Relaxed crystal structures

Ti2V3Cu (R-3m), relaxed in PBEsol:
{"group": "R-3m", "cell": {"a": 4.804, "c": 12.613}, "sites": [["Ti", "6c", 0, 0, 0.3711], ["Cu", "3a", 0, 0, 0], ["V", "9d", 0.5, 0, 0.5]]}
